Relaxed structures from a DFT study of pyridine adsorbed on hydroxylated monoclinic HfO2(001), with 7.6 bridging OH per nm²

They can include metastable forms and reference structures, such as a clean host or a free molecule. Learned potentials proposed many of the starting structures, and made any amorphous part.

A slab (C5H21Hf32NO72), relaxed in r2SCAN+rVV10 with the first 36 atoms held:
131
Lattice="10.179 0 0 0 10.3684 0 0 0 32" pbc="T T F"
H 3.292 1.962 5
H 8.381 1.962 5.001
H 3.289 7.146 5
H 8.379 7.145 5
O 3.831 1.323 5.473
O 8.92 1.323 5.473
O 3.829 6.508 5.472
O 8.919 6.507 5.472
H 0.565 0.193 5.641
H 5.654 0.192 5.641
H 0.564 5.377 5.64
H 5.653 5.374 5.643
O 4.339 3.885 5.775
O 9.429 3.885 5.775
O 4.34 9.069 5.774
O 9.429 9.069 5.774
O 1.188 0.791 6.1
O 6.277 0.791 6.099
O 1.187 5.975 6.099
O 6.276 5.973 6.1
Hf 2.993 4.966 6.691
Hf 8.083 4.966 6.691
Hf 2.994 10.15 6.691
Hf 8.083 10.15 6.691
Hf 5.069 2.405 6.925
Hf 10.159 2.406 6.925
Hf 5.069 7.59 6.924
Hf 10.158 7.59 6.924
O 1.733 3.438 7.218
O 6.823 3.437 7.218
O 1.733 8.621 7.218
O 6.823 8.621 7.218
O 3.591 1.225 8.029
O 8.681 1.225 8.029
O 3.591 6.409 8.028
O 8.681 6.409 8.028
O 4.036 3.887 8.309
O 9.122 3.887 8.312
O 4.04 9.072 8.308
O 9.121 9.073 8.316
O 5.906 1.643 8.836
O 0.807 1.656 8.844
O 0.809 6.837 8.844
O 5.903 6.829 8.834
Hf 2.466 2.77 9.199
Hf 7.554 2.77 9.204
Hf 2.465 7.959 9.199
Hf 7.548 7.959 9.205
Hf 4.709 0.212 9.659
Hf 9.788 0.219 9.657
Hf 4.698 5.401 9.651
Hf 9.787 5.401 9.654
O 1.302 4.266 9.932
O 6.388 4.259 9.943
O 1.314 9.47 9.916
O 6.395 9.445 9.96
O 3.134 1.325 10.598
O 8.216 1.327 10.607
O 3.13 6.51 10.592
O 8.216 6.516 10.597
O 3.62 3.836 10.869
O 8.708 3.834 10.878
O 3.632 9.019 10.864
O 8.713 9.031 10.889
O 5.453 0.895 11.546
O 0.338 6.054 11.543
O 5.456 6.086 11.527
O 0.348 0.879 11.552
Hf 2.049 4.943 11.807
Hf 7.145 4.945 11.814
Hf 2.054 10.124 11.807
Hf 7.163 10.142 11.849
Hf 4.272 2.39 12.265
Hf 9.373 2.394 12.281
Hf 4.298 7.584 12.26
Hf 9.374 7.589 12.266
O 0.917 8.602 12.524
O 0.87 3.486 12.605
O 5.941 3.507 12.617
O 5.975 8.681 12.627
O 2.688 1.273 13.166
O 7.8 1.296 13.197
O 2.728 6.452 13.153
O 7.792 6.47 13.169
O 3.165 3.94 13.432
O 8.263 3.949 13.445
O 3.189 9.125 13.414
O 8.294 9.146 13.494
O 4.958 1.768 14.256
O 10.049 1.821 14.296
O 4.995 6.942 14.267
O 10.081 6.95 14.251
Hf 1.666 2.765 14.536
Hf 6.736 2.75 14.524
Hf 1.691 7.914 14.479
Hf 6.772 7.948 14.537
Hf 3.727 0.203 14.778
Hf 3.745 5.386 14.779
Hf 8.828 5.412 14.764
Hf 8.838 0.265 14.902
O 0.568 9.605 15.058
O 0.496 4.443 15.298
O 5.546 9.584 15.338
O 5.554 4.409 15.356
H 6.199 5.125 15.595
H 1.138 10.224 15.558
H 6.18 10.31 15.596
O 7.28 1.232 15.702
O 2.385 1.287 15.714
H 1.125 5.094 15.685
O 7.405 6.405 15.702
O 2.382 6.451 15.705
O 8.034 3.808 15.946
O 2.918 3.836 16.001
O 2.895 9.005 15.979
O 8.042 8.966 15.98
H 3.482 3.162 16.389
H 3.461 8.347 16.39
H 9.587 2.719 16.837
H 7.627 3.996 16.795
H 7.689 9.08 16.864
N 9.749 0.685 17.102
C 9.969 1.946 17.494
H 10.024 9.055 17.507
C 0.018 10.057 17.879
C 0.467 2.256 18.662
H 0.645 3.293 18.913
C 0.688 10.283 19.069
C 0.925 1.224 19.466
H 1.034 9.443 19.655
H 1.467 1.432 20.38

A slab (C5H21Hf32NO72), relaxed in r2SCAN+rVV10 with the first 36 atoms held:
131
Lattice="10.179 0 0 0 10.3684 0 0 0 32" pbc="T T F"
H 3.292 1.962 5
H 8.381 1.962 5.001
H 3.289 7.146 5
H 8.379 7.145 5
O 3.831 1.323 5.473
O 8.92 1.323 5.473
O 3.829 6.508 5.472
O 8.919 6.507 5.472
H 0.565 0.193 5.641
H 5.654 0.192 5.641
H 0.564 5.377 5.64
H 5.653 5.374 5.643
O 4.339 3.885 5.775
O 9.429 3.885 5.775
O 4.34 9.069 5.774
O 9.429 9.069 5.774
O 1.188 0.791 6.1
O 6.277 0.791 6.099
O 1.187 5.975 6.099
O 6.276 5.973 6.1
Hf 2.993 4.966 6.691
Hf 8.083 4.966 6.691
Hf 2.994 10.15 6.691
Hf 8.083 10.15 6.691
Hf 5.069 2.405 6.925
Hf 10.159 2.406 6.925
Hf 5.069 7.59 6.924
Hf 10.158 7.59 6.924
O 1.733 3.438 7.218
O 6.823 3.437 7.218
O 1.733 8.621 7.218
O 6.823 8.621 7.218
O 3.591 1.225 8.029
O 8.681 1.225 8.029
O 3.591 6.409 8.028
O 8.681 6.409 8.028
O 4.035 3.887 8.309
O 9.123 3.887 8.312
O 4.039 9.072 8.308
O 9.121 9.072 8.316
O 5.906 1.643 8.837
O 0.809 1.652 8.841
O 0.811 6.833 8.841
O 5.902 6.83 8.834
Hf 2.464 2.77 9.199
Hf 7.555 2.771 9.204
Hf 2.465 7.957 9.199
Hf 7.547 7.96 9.206
Hf 4.71 0.212 9.659
Hf 9.788 0.218 9.656
Hf 4.698 5.401 9.651
Hf 9.786 5.402 9.655
O 1.299 4.264 9.936
O 6.388 4.259 9.941
O 1.309 9.461 9.922
O 6.395 9.445 9.961
O 3.135 1.325 10.596
O 8.216 1.326 10.608
O 3.129 6.509 10.593
O 8.216 6.517 10.597
O 3.618 3.838 10.868
O 8.709 3.832 10.876
O 3.631 9.017 10.865
O 8.714 9.032 10.89
O 0.355 0.885 11.542
O 5.452 0.895 11.548
O 0.341 6.066 11.544
O 5.456 6.086 11.525
Hf 2.046 4.942 11.81
Hf 7.147 4.945 11.812
Hf 2.056 10.125 11.805
Hf 7.164 10.144 11.852
Hf 4.274 2.394 12.262
Hf 9.371 2.386 12.282
Hf 4.299 7.582 12.26
Hf 9.372 7.597 12.271
O 0.864 3.486 12.61
O 5.938 3.513 12.615
O 0.903 8.63 12.554
O 5.972 8.679 12.625
O 2.69 1.274 13.163
O 7.797 1.298 13.201
O 2.729 6.452 13.156
O 7.793 6.467 13.169
O 3.164 3.94 13.431
O 8.264 3.943 13.437
O 3.188 9.125 13.416
O 8.283 9.158 13.491
O 4.955 1.78 14.253
O 10.063 1.785 14.292
O 5.005 6.934 14.275
O 10.088 6.952 14.253
Hf 6.739 2.746 14.518
Hf 1.671 2.753 14.533
Hf 1.699 7.917 14.49
Hf 6.766 7.966 14.539
Hf 8.843 5.407 14.748
Hf 3.735 0.208 14.774
Hf 3.745 5.383 14.78
Hf 8.83 0.26 14.942
O 0.531 9.546 15.166
O 0.505 4.444 15.285
O 5.555 9.591 15.309
O 5.556 4.411 15.364
H 6.199 5.104 15.635
O 7.281 1.24 15.707
O 2.395 1.283 15.714
H 1.134 5.093 15.675
O 2.382 6.447 15.707
O 7.495 6.462 15.723
H 1.113 10.153 15.662
H 6.178 10.275 15.672
O 8.034 3.816 15.926
O 2.918 3.831 15.998
O 2.914 9.007 15.978
O 7.987 8.993 16.043
H 3.478 3.159 16.396
H 8.48 8.254 16.409
H 3.487 8.361 16.399
H 9.7 2.791 16.736
H 7.684 3.939 16.811
N 9.759 0.773 17.132
C 10.026 2.046 17.45
H 9.932 9.169 17.699
C 10.137 10.189 17.993
C 0.503 2.409 18.615
H 0.72 3.453 18.797
C 0.607 0.096 19.184
C 0.892 1.417 19.501
H 0.896 9.651 19.835
H 1.417 1.664 20.416

A slab (C5H21Hf32NO72), relaxed in r2SCAN+rVV10 with the first 36 atoms held:
131
Lattice="10.179 0 0 0 10.3684 0 0 0 32" pbc="T T F"
H 3.292 1.962 5
H 8.381 1.962 5.001
H 3.289 7.146 5
H 8.379 7.145 5
O 3.831 1.323 5.473
O 8.92 1.323 5.473
O 3.829 6.508 5.472
O 8.919 6.507 5.472
H 0.565 0.193 5.641
H 5.654 0.192 5.641
H 0.564 5.377 5.64
H 5.653 5.374 5.643
O 4.339 3.885 5.775
O 9.429 3.885 5.775
O 4.34 9.069 5.774
O 9.429 9.069 5.774
O 1.188 0.791 6.1
O 6.277 0.791 6.099
O 1.187 5.975 6.099
O 6.276 5.973 6.1
Hf 2.993 4.966 6.691
Hf 8.083 4.966 6.691
Hf 2.994 10.15 6.691
Hf 8.083 10.15 6.691
Hf 5.069 2.405 6.925
Hf 10.159 2.406 6.925
Hf 5.069 7.59 6.924
Hf 10.158 7.59 6.924
O 1.733 3.438 7.218
O 6.823 3.437 7.218
O 1.733 8.621 7.218
O 6.823 8.621 7.218
O 3.591 1.225 8.029
O 8.681 1.225 8.029
O 3.591 6.409 8.028
O 8.681 6.409 8.028
O 4.035 3.887 8.309
O 9.123 3.887 8.312
O 4.039 9.072 8.308
O 9.121 9.072 8.316
O 5.906 1.643 8.837
O 0.809 1.652 8.84
O 0.811 6.833 8.841
O 5.902 6.83 8.834
Hf 2.464 2.77 9.199
Hf 7.555 2.77 9.204
Hf 2.465 7.957 9.199
Hf 7.547 7.96 9.206
Hf 4.711 0.212 9.659
Hf 9.788 0.218 9.656
Hf 4.698 5.401 9.651
Hf 9.786 5.402 9.655
O 1.299 4.264 9.936
O 6.388 4.259 9.941
O 1.309 9.461 9.923
O 6.395 9.445 9.961
O 3.135 1.325 10.596
O 8.216 1.325 10.608
O 3.129 6.509 10.593
O 8.216 6.517 10.597
O 3.618 3.838 10.868
O 8.709 3.832 10.876
O 3.632 9.017 10.865
O 8.714 9.032 10.89
O 0.355 0.885 11.542
O 5.452 0.895 11.548
O 0.342 6.066 11.544
O 5.456 6.086 11.526
Hf 2.046 4.942 11.81
Hf 7.147 4.945 11.812
Hf 2.056 10.125 11.805
Hf 7.164 10.144 11.852
Hf 4.274 2.394 12.262
Hf 9.372 2.386 12.282
Hf 4.299 7.582 12.26
Hf 9.373 7.597 12.271
O 0.865 3.486 12.61
O 5.939 3.512 12.615
O 0.903 8.63 12.554
O 5.972 8.678 12.625
O 2.69 1.274 13.163
O 7.797 1.298 13.201
O 2.73 6.452 13.156
O 7.793 6.467 13.169
O 3.164 3.94 13.431
O 8.264 3.942 13.436
O 3.188 9.125 13.416
O 8.284 9.158 13.49
O 4.956 1.78 14.253
O 10.064 1.784 14.292
O 5.005 6.934 14.275
O 10.088 6.951 14.253
Hf 6.739 2.746 14.518
Hf 1.671 2.752 14.533
Hf 1.699 7.917 14.49
Hf 6.767 7.966 14.539
Hf 8.843 5.407 14.748
Hf 3.735 0.207 14.774
Hf 3.745 5.383 14.78
Hf 8.83 0.26 14.942
O 0.531 9.544 15.167
O 0.505 4.444 15.285
O 5.556 9.591 15.309
O 5.557 4.41 15.363
H 6.2 5.104 15.636
O 7.281 1.239 15.707
O 2.395 1.283 15.714
H 1.134 5.093 15.674
O 2.382 6.447 15.707
O 7.495 6.462 15.722
H 1.113 10.15 15.664
H 6.179 10.276 15.671
O 8.035 3.815 15.925
O 2.919 3.831 15.998
O 2.915 9.007 15.978
O 7.988 8.993 16.043
H 3.479 3.159 16.394
H 8.483 8.254 16.406
H 3.488 8.361 16.398
H 9.703 2.792 16.734
H 7.687 3.936 16.812
N 9.758 0.774 17.131
C 10.025 2.047 17.449
H 9.923 9.17 17.702
C 10.129 10.19 17.995
C 0.497 2.41 18.618
H 0.714 3.454 18.801
C 0.592 0.098 19.19
C 0.878 1.418 19.507
H 0.876 9.653 19.844
H 1.397 1.665 20.426

A slab (C5H21Hf32NO72), relaxed in r2SCAN+rVV10 with the first 36 atoms held:
131
Lattice="10.179 0 0 0 10.3684 0 0 0 32" pbc="T T F"
H 3.292 1.962 5
H 8.381 1.962 5.001
H 3.289 7.146 5
H 8.379 7.145 5
O 3.831 1.323 5.473
O 8.92 1.323 5.473
O 3.829 6.508 5.472
O 8.919 6.507 5.472
H 0.565 0.193 5.641
H 5.654 0.192 5.641
H 0.564 5.377 5.64
H 5.653 5.374 5.643
O 4.339 3.885 5.775
O 9.429 3.885 5.775
O 4.34 9.069 5.774
O 9.429 9.069 5.774
O 1.188 0.791 6.1
O 6.277 0.791 6.099
O 1.187 5.975 6.099
O 6.276 5.973 6.1
Hf 2.993 4.966 6.691
Hf 8.083 4.966 6.691
Hf 2.994 10.15 6.691
Hf 8.083 10.15 6.691
Hf 5.069 2.405 6.925
Hf 10.159 2.406 6.925
Hf 5.069 7.59 6.924
Hf 10.158 7.59 6.924
O 1.733 3.438 7.218
O 6.823 3.437 7.218
O 1.733 8.621 7.218
O 6.823 8.621 7.218
O 3.591 1.225 8.029
O 8.681 1.225 8.029
O 3.591 6.409 8.028
O 8.681 6.409 8.028
O 4.035 3.887 8.309
O 9.123 3.888 8.312
O 4.039 9.072 8.309
O 9.12 9.072 8.316
O 5.906 1.643 8.837
O 0.809 1.651 8.84
O 0.811 6.833 8.841
O 5.902 6.83 8.834
Hf 2.464 2.77 9.199
Hf 7.555 2.771 9.204
Hf 2.465 7.956 9.199
Hf 7.547 7.959 9.206
Hf 4.71 0.212 9.659
Hf 9.788 0.218 9.657
Hf 4.697 5.401 9.651
Hf 9.786 5.403 9.655
O 1.298 4.264 9.936
O 6.388 4.259 9.941
O 1.308 9.459 9.925
O 6.395 9.444 9.962
O 3.135 1.325 10.596
O 8.215 1.326 10.609
O 3.129 6.51 10.594
O 8.216 6.517 10.598
O 3.617 3.838 10.869
O 8.709 3.833 10.876
O 3.631 9.017 10.867
O 8.714 9.032 10.891
O 0.355 0.886 11.541
O 5.452 0.895 11.547
O 0.342 6.069 11.544
O 5.455 6.086 11.526
Hf 2.046 4.942 11.81
Hf 7.146 4.945 11.812
Hf 2.055 10.125 11.806
Hf 7.164 10.143 11.853
Hf 4.273 2.393 12.262
Hf 9.371 2.386 12.282
Hf 4.298 7.582 12.262
Hf 9.371 7.597 12.274
O 0.864 3.486 12.61
O 5.938 3.512 12.614
O 0.898 8.637 12.563
O 5.971 8.679 12.627
O 2.689 1.273 13.164
O 7.798 1.298 13.201
O 2.728 6.452 13.157
O 7.792 6.467 13.169
O 3.165 3.94 13.432
O 8.263 3.942 13.435
O 3.186 9.124 13.418
O 8.282 9.158 13.492
O 4.955 1.779 14.251
O 10.065 1.781 14.292
O 5.004 6.934 14.276
O 10.087 6.95 14.254
Hf 6.737 2.745 14.516
Hf 1.673 2.751 14.532
Hf 1.696 7.918 14.495
Hf 6.765 7.966 14.541
Hf 8.842 5.405 14.748
Hf 3.735 0.207 14.775
Hf 3.744 5.384 14.781
Hf 8.828 0.261 14.944
O 0.522 9.535 15.192
O 0.507 4.446 15.281
O 5.554 9.59 15.312
O 5.556 4.409 15.363
H 6.2 5.099 15.64
O 7.274 1.235 15.705
O 2.4 1.286 15.716
H 1.136 5.096 15.671
O 2.381 6.447 15.708
O 7.497 6.462 15.722
H 1.104 10.131 15.7
H 6.177 10.278 15.669
O 8.038 3.807 15.921
O 2.917 3.833 16
O 2.914 9.008 15.98
O 7.987 8.993 16.047
H 3.476 3.159 16.396
H 8.499 8.25 16.378
H 3.484 8.363 16.406
H 9.792 2.805 16.691
H 7.713 3.9 16.819
N 9.736 0.797 17.139
C 10.053 2.064 17.433
H 9.783 9.206 17.77
C 10.033 10.222 18.041
C 0.499 2.43 18.615
H 0.757 3.469 18.777
C 0.467 0.133 19.25
C 0.802 1.448 19.543
H 0.687 9.695 19.936
H 1.299 1.696 20.474

A slab (C5H21Hf32NO72), relaxed in r2SCAN+rVV10 with the first 36 atoms held:
131
Lattice="10.179 0 0 0 10.3684 0 0 0 32" pbc="T T F"
H 3.292 1.962 5
H 8.381 1.962 5.001
H 3.289 7.146 5
H 8.379 7.145 5
O 3.831 1.323 5.473
O 8.92 1.323 5.473
O 3.829 6.508 5.472
O 8.919 6.507 5.472
H 0.565 0.193 5.641
H 5.654 0.192 5.641
H 0.564 5.377 5.64
H 5.653 5.374 5.643
O 4.339 3.885 5.775
O 9.429 3.885 5.775
O 4.34 9.069 5.774
O 9.429 9.069 5.774
O 1.188 0.791 6.1
O 6.277 0.791 6.099
O 1.187 5.975 6.099
O 6.276 5.973 6.1
Hf 2.993 4.966 6.691
Hf 8.083 4.966 6.691
Hf 2.994 10.15 6.691
Hf 8.083 10.15 6.691
Hf 5.069 2.405 6.925
Hf 10.159 2.406 6.925
Hf 5.069 7.59 6.924
Hf 10.158 7.59 6.924
O 1.733 3.438 7.218
O 6.823 3.437 7.218
O 1.733 8.621 7.218
O 6.823 8.621 7.218
O 3.591 1.225 8.029
O 8.681 1.225 8.029
O 3.591 6.409 8.028
O 8.681 6.409 8.028
O 4.033 3.887 8.314
O 9.124 3.888 8.313
O 4.035 9.072 8.309
O 9.123 9.072 8.312
O 0.815 1.643 8.835
O 5.904 1.644 8.835
O 0.815 6.827 8.834
O 5.903 6.829 8.836
Hf 2.462 2.772 9.204
Hf 7.553 2.771 9.202
Hf 2.463 7.956 9.201
Hf 7.552 7.955 9.203
Hf 4.7 0.217 9.655
Hf 9.787 0.218 9.656
Hf 4.7 5.401 9.655
Hf 9.79 5.403 9.656
O 6.389 4.259 9.946
O 1.295 9.441 9.948
O 6.389 9.446 9.945
O 1.298 4.258 9.95
O 3.13 1.327 10.598
O 8.218 1.328 10.598
O 3.13 6.511 10.595
O 8.22 6.51 10.597
O 3.622 3.838 10.882
O 8.714 3.839 10.878
O 3.623 9.022 10.868
O 8.712 9.023 10.879
O 0.36 0.906 11.535
O 5.449 0.9 11.538
O 0.364 6.09 11.535
O 5.45 6.083 11.534
Hf 7.145 4.949 11.818
Hf 2.057 4.95 11.823
Hf 2.055 10.134 11.817
Hf 7.146 10.132 11.82
Hf 4.285 2.398 12.278
Hf 9.38 2.403 12.273
Hf 4.289 7.586 12.265
Hf 9.379 7.585 12.278
O 0.865 3.508 12.63
O 5.953 3.503 12.622
O 0.856 8.7 12.634
O 5.959 8.681 12.615
O 2.705 1.284 13.174
O 7.806 1.281 13.171
O 2.719 6.471 13.168
O 7.797 6.466 13.171
O 8.262 3.947 13.438
O 3.174 9.136 13.416
O 8.262 9.132 13.444
O 3.176 3.953 13.45
O 4.994 1.768 14.275
O 10.09 1.762 14.283
O 10.082 6.948 14.271
O 4.995 6.95 14.272
Hf 6.765 2.761 14.535
Hf 1.69 7.945 14.545
Hf 6.76 7.947 14.545
Hf 1.679 2.764 14.553
Hf 3.741 0.2 14.787
Hf 8.842 0.211 14.79
Hf 3.744 5.408 14.796
Hf 8.835 5.401 14.787
O 0.478 4.4 15.338
O 5.577 4.395 15.325
O 5.603 9.631 15.29
O 0.483 9.58 15.351
O 2.406 1.298 15.725
O 7.474 1.277 15.715
H 1.108 5.061 15.712
O 2.316 6.419 15.692
O 7.489 6.478 15.719
H 6.231 10.294 15.66
H 6.186 5.004 15.792
H 1.113 10.187 15.791
O 2.962 8.992 15.945
O 2.937 3.849 16.018
O 8.008 3.842 16.001
O 8.021 9.031 16.009
H 3.508 3.169 16.385
H 8.578 3.192 16.42
H 8.598 8.362 16.388
H 3.471 8.448 16.601
H 3.531 5.806 17.676
N 4.574 7.581 17.724
H 5.752 9.261 17.899
C 4.458 6.274 17.994
C 5.679 8.207 18.138
C 5.446 5.546 18.643
H 5.312 4.485 18.81
C 6.707 7.564 18.813
C 6.596 6.204 19.057
H 7.584 8.123 19.113
H 7.393 5.664 19.553
